Relaxed structures from a DFT study of the gas-phase reaction CH3C(O)OH + Si(NH2)(OSiH3)3 → NH3 + Si(OSiH3)3(OC(O)(CH3)); second reactant: a molecular model of an amino group on oxide, surface modeled: silicon oxynitride

They can include metastable forms and fragments. Learned potentials proposed many of the starting structures.

The reactants' complex (2 C, 15 H, 1 N, 5 O and 4 Si atoms, singlet), relaxed in ωB97X-D3(BJ):
27
pbc="F F F"
C -0.232 -1.526 3.792
H 0.479 -1.109 4.52
H -1.233 -1.483 4.247
H 0.027 -2.564 3.555
C -0.224 -0.693 2.536
O -0.021 -1.144 1.423
O -0.472 0.592 2.764
H -0.43 1.089 1.892
N -0.265 2.063 0.421
H 0.456 2.723 0.692
H -1.127 2.582 0.294
Si 0.18 1.087 -0.946
O 0.338 2.029 -2.266
Si 0.341 1.713 -3.879
H 0.991 0.402 -4.144
H 1.097 2.792 -4.56
H -1.05 1.681 -4.398
O -0.993 0.027 -1.267
Si -2.092 -1.05 -0.691
H -1.512 -2.404 -0.568
H -3.194 -1.088 -1.689
H -2.658 -0.582 0.6
O 1.607 0.411 -0.624
Si 2.314 -1.066 -0.449
H 1.389 -2.151 -0.848
H 3.496 -1.086 -1.351
H 2.786 -1.244 0.943
